Relaxed structures from a DFT study of these cases:
- pseudomorphic Pd on Zr(0001)
- Pd (Fm-3m)

They can include metastable forms and reference structures, such as a clean host or a free molecule. Learned potentials proposed many of the starting structures, and made any amorphous part.

Whole layers (PdZr8, net moment 1.1 μB), relaxed in r2SCAN+rVV10 with the first 2 atoms held:
9
Lattice="3.2337 0 0 1.6168 2.8005 0 0 0 40" pbc="T T F"
Zr 0 0 2
Zr 3.234 1.867 4.569
Zr 3.231 0.004 7.167
Zr 3.229 1.874 9.743
Zr 3.228 0.007 12.302
Zr 3.226 1.877 14.869
Zr 3.223 0.014 17.47
Zr 3.224 1.88 19.998
Pd 3.225 0.012 21.997

Whole layers (PdZr8, net moment 1.1 μB), relaxed in r2SCAN+rVV10 with the first 2 atoms held:
9
Lattice="3.2337 0 0 1.6168 2.8005 0 0 0 40" pbc="T T F"
Zr 0 0 2
Zr 3.234 1.867 4.569
Zr 1.614 2.794 7.166
Zr 3.227 1.857 9.743
Zr 1.609 2.787 12.299
Zr 3.225 1.849 14.866
Zr 1.608 2.779 17.468
Zr 3.225 1.845 19.983
Pd 1.608 0.912 21.939

Whole layers (PdZr8), relaxed in PBEsol with the first 2 atoms held:
9
Lattice="3.1849 0 0 1.5924 2.7582 0 0 0 39.3964" pbc="T T F"
Zr 0 0 1.97
Zr 3.185 1.839 4.5
Zr 4.775 2.756 7.081
Zr 3.18 1.834 9.657
Zr 4.772 2.752 12.194
Zr 3.178 1.831 14.762
Zr 4.77 2.75 17.336
Zr 3.177 1.83 19.843
Pd 1.585 0.911 21.807

Whole layers (PdZr8), relaxed in rev-vdW-DF2 with the first 2 atoms held:
9
Lattice="3.2066 0 0 1.6033 2.777 0 0 0 39.6648" pbc="T T F"
Zr 0 0 1.983
Zr 3.207 1.851 4.531
Zr 3.207 0.004 7.127
Zr 3.209 1.859 9.72
Zr 3.209 0.01 12.272
Zr 3.211 1.863 14.856
Zr 3.212 0.014 17.447
Zr 3.213 1.866 19.965
Pd 1.61 0.94 21.952

Whole layers (PdZr8, net moment 0.3 μB), relaxed in RPBE with the first 2 atoms held:
9
Lattice="3.2599 0 0 1.63 2.8232 0 0 0 40.324" pbc="T T F"
Zr 0 0 2.016
Zr 3.26 1.882 4.606
Zr 0.001 0.002 7.236
Zr 3.263 1.885 9.852
Zr 0.003 0.004 12.439
Zr 3.264 1.887 15.046
Zr 0.005 0.005 17.68
Zr 3.264 1.887 20.224
Pd 1.634 0.946 22.233

Whole layers (Pd2Zr8, net moment 1 μB), relaxed in r2SCAN+rVV10 with the first 2 atoms held:
10
Lattice="3.2337 0 0 1.6168 2.8005 0 0 0 40" pbc="T T F"
Zr 0 0 2
Zr 3.234 1.867 4.569
Zr 1.616 2.797 7.168
Zr 3.232 1.86 9.742
Zr 1.615 2.793 12.303
Zr 3.232 1.858 14.867
Zr 1.615 2.791 17.457
Zr 3.232 1.858 19.992
Pd 1.615 0.926 21.887
Pd 3.232 1.86 23.826

Whole layers (Pd2Zr8, net moment 1 μB), relaxed in r2SCAN+rVV10 with the first 2 atoms held:
10
Lattice="3.2337 0 0 1.6168 2.8005 0 0 0 40" pbc="T T F"
Zr 0 0 2
Zr 3.234 1.867 4.569
Zr 3.233 0 7.168
Zr 3.233 1.867 9.742
Zr 4.849 2.8 12.305
Zr 3.232 1.866 14.864
Zr 4.847 2.798 17.463
Zr 3.23 1.863 19.993
Pd 1.613 0.929 21.892
Pd 4.846 2.795 23.889

Whole layers (Pd2Zr8), relaxed in PBEsol with the first 2 atoms held:
10
Lattice="3.1849 0 0 1.5924 2.7582 0 0 0 39.3964" pbc="T T F"
Zr 0 0 1.97
Zr 3.185 1.839 4.5
Zr 4.774 2.755 7.081
Zr 3.178 1.833 9.658
Zr 4.77 2.752 12.202
Zr 3.177 1.832 14.76
Zr 4.769 2.751 17.339
Zr 3.179 1.833 19.855
Pd 1.587 0.915 21.778
Pd 3.18 1.834 23.745

Whole layers (Pd2Zr8), relaxed in rev-vdW-DF2 with the first 2 atoms held:
10
Lattice="3.2066 0 0 1.6033 2.777 0 0 0 39.6648" pbc="T T F"
Zr 0 0 1.983
Zr 3.207 1.851 4.531
Zr 0 0 7.128
Zr 3.207 1.852 9.721
Zr 1.603 2.777 12.279
Zr 3.206 1.85 14.853
Zr 1.603 2.775 17.45
Zr 3.206 1.85 19.976
Pd 1.603 0.924 21.92
Pd 3.207 1.85 23.925

Whole layers (Pd2Zr8, net moment 0.3 μB), relaxed in RPBE with the first 2 atoms held:
10
Lattice="3.2599 0 0 1.63 2.8232 0 0 0 40.324" pbc="T T F"
Zr 0 0 2.016
Zr 3.26 1.882 4.606
Zr 1.629 2.821 7.236
Zr 3.257 1.878 9.85
Zr 1.626 2.817 12.444
Zr 3.255 1.875 15.043
Zr 4.885 2.816 17.672
Zr 3.254 1.875 20.232
Pd 1.623 0.934 22.192
Pd 3.253 1.875 24.238

Whole layers (Pd3Zr8, net moment 1.9 μB), relaxed in r2SCAN+rVV10 with the first 2 atoms held:
11
Lattice="3.2337 0 0 1.6168 2.8005 0 0 0 40" pbc="T T F"
Zr 0 0 2
Zr 3.234 1.867 4.569
Zr 1.622 2.798 7.167
Zr 3.245 1.862 9.743
Zr 1.633 2.795 12.303
Zr 3.256 1.861 14.866
Zr 1.646 2.793 17.474
Zr 3.267 1.861 19.995
Pd 1.653 0.927 21.95
Pd 3.271 1.862 23.927
Pd 1.655 2.796 25.787

Whole layers (Pd3Zr8, net moment 1.8 μB), relaxed in r2SCAN+rVV10 with the first 2 atoms held:
11
Lattice="3.2337 0 0 1.6168 2.8005 0 0 0 40" pbc="T T F"
Zr 0 0 2
Zr 3.234 1.867 4.569
Zr 3.233 0 7.165
Zr 3.232 1.866 9.741
Zr 4.847 2.799 12.3
Zr 3.229 1.865 14.861
Zr 4.844 2.796 17.471
Zr 3.226 1.862 19.995
Pd 1.608 0.927 21.95
Pd 3.225 1.86 23.912
Pd 1.608 0.927 25.754

Whole layers (Pd3Zr8, net moment 0.5 μB), relaxed in PBEsol with the first 2 atoms held:
11
Lattice="3.1849 0 0 1.5924 2.7582 0 0 0 39.3964" pbc="T T F"
Zr 0 0 1.97
Zr 3.185 1.839 4.5
Zr 3.182 0 7.081
Zr 3.179 1.839 9.659
Zr 3.177 0.001 12.197
Zr 3.175 1.84 14.758
Zr 3.174 0.001 17.346
Zr 3.173 1.84 19.854
Pd 1.581 0.921 21.828
Pd 3.173 1.84 23.804
Pd 1.58 0.921 25.683

Whole layers (Pd3Zr8, net moment 0.5 μB), relaxed in rev-vdW-DF2 with the first 2 atoms held:
11
Lattice="3.2066 0 0 1.6033 2.777 0 0 0 39.6648" pbc="T T F"
Zr 0 0 1.983
Zr 3.207 1.851 4.531
Zr 1.604 2.776 7.127
Zr 3.208 1.851 9.72
Zr 1.606 2.776 12.274
Zr 3.209 1.85 14.851
Zr 1.606 2.776 17.457
Zr 3.21 1.85 19.977
Pd 1.606 0.925 21.968
Pd 3.21 1.85 23.98
Pd 1.606 0.925 25.894

Whole layers (Pd3Zr8, net moment 0.9 μB), relaxed in RPBE with the first 2 atoms held:
11
Lattice="3.2599 0 0 1.63 2.8232 0 0 0 40.324" pbc="T T F"
Zr 0 0 2.016
Zr 3.26 1.882 4.606
Zr 0 0 7.235
Zr 3.259 1.882 9.85
Zr 3.259 0 12.442
Zr 3.259 1.882 15.041
Zr 3.259 0 17.686
Zr 3.259 1.882 20.237
Pd 1.629 0.941 22.243
Pd 3.259 1.882 24.312
Pd 1.629 0.941 26.257

Whole layers (PdZr8, net moment 2.1 μB), relaxed in r2SCAN+rVV10 with the first 2 atoms held:
9
Lattice="3.2337 0 0 1.6168 2.8005 0 0 0 40" pbc="T T F"
Zr 0 0 2
Zr 3.234 1.867 4.569
Zr 0 0 7.172
Zr 3.234 1.867 9.744
Zr 0 0 12.298
Zr 3.234 1.867 14.907
Zr 0 0 17.422
Pd 3.234 1.867 19.607
Zr 1.617 2.8 21.628

Whole layers (PdZr8, net moment 1.6 μB), relaxed in r2SCAN+rVV10 with the first 2 atoms held:
9
Lattice="3.2337 0 0 1.6168 2.8005 0 0 0 40" pbc="T T F"
Zr 0 0 2
Zr 3.234 1.867 4.569
Zr 0 0 7.173
Zr 3.233 1.867 9.743
Zr 3.233 0 12.298
Zr 3.233 1.867 14.911
Zr 3.233 0 17.416
Pd 3.233 1.866 19.657
Zr 1.616 0.934 21.706

Whole layers (PdZr8, net moment 0.9 μB), relaxed in PBEsol with the first 2 atoms held:
9
Lattice="3.1849 0 0 1.5924 2.7582 0 0 0 39.3964" pbc="T T F"
Zr 0 0 1.97
Zr 3.185 1.839 4.5
Zr 1.595 2.757 7.084
Zr 3.189 1.836 9.652
Zr 1.598 2.755 12.198
Zr 3.192 1.835 14.782
Zr 1.6 2.754 17.298
Pd 3.193 1.835 19.489
Zr 1.6 2.754 21.534

Whole layers (PdZr8, net moment 0.9 μB), relaxed in rev-vdW-DF2 with the first 2 atoms held:
9
Lattice="3.2066 0 0 1.6033 2.777 0 0 0 39.6648" pbc="T T F"
Zr 0 0 1.983
Zr 3.207 1.851 4.531
Zr 0 0 7.13
Zr 3.207 1.851 9.714
Zr 1.604 2.776 12.275
Zr 3.208 1.851 14.876
Zr 1.604 2.776 17.403
Pd 3.208 1.851 19.612
Zr 1.605 2.776 21.676

Whole layers (PdZr8, net moment 1.3 μB), relaxed in RPBE with the first 2 atoms held:
9
Lattice="3.2599 0 0 1.63 2.8232 0 0 0 40.324" pbc="T T F"
Zr 0 0 2.016
Zr 3.26 1.882 4.606
Zr 1.631 2.823 7.241
Zr 3.261 1.881 9.849
Zr 1.632 2.822 12.44
Zr 3.263 1.881 15.079
Zr 1.634 2.821 17.624
Pd 3.264 1.88 19.87
Zr 1.634 2.821 21.944
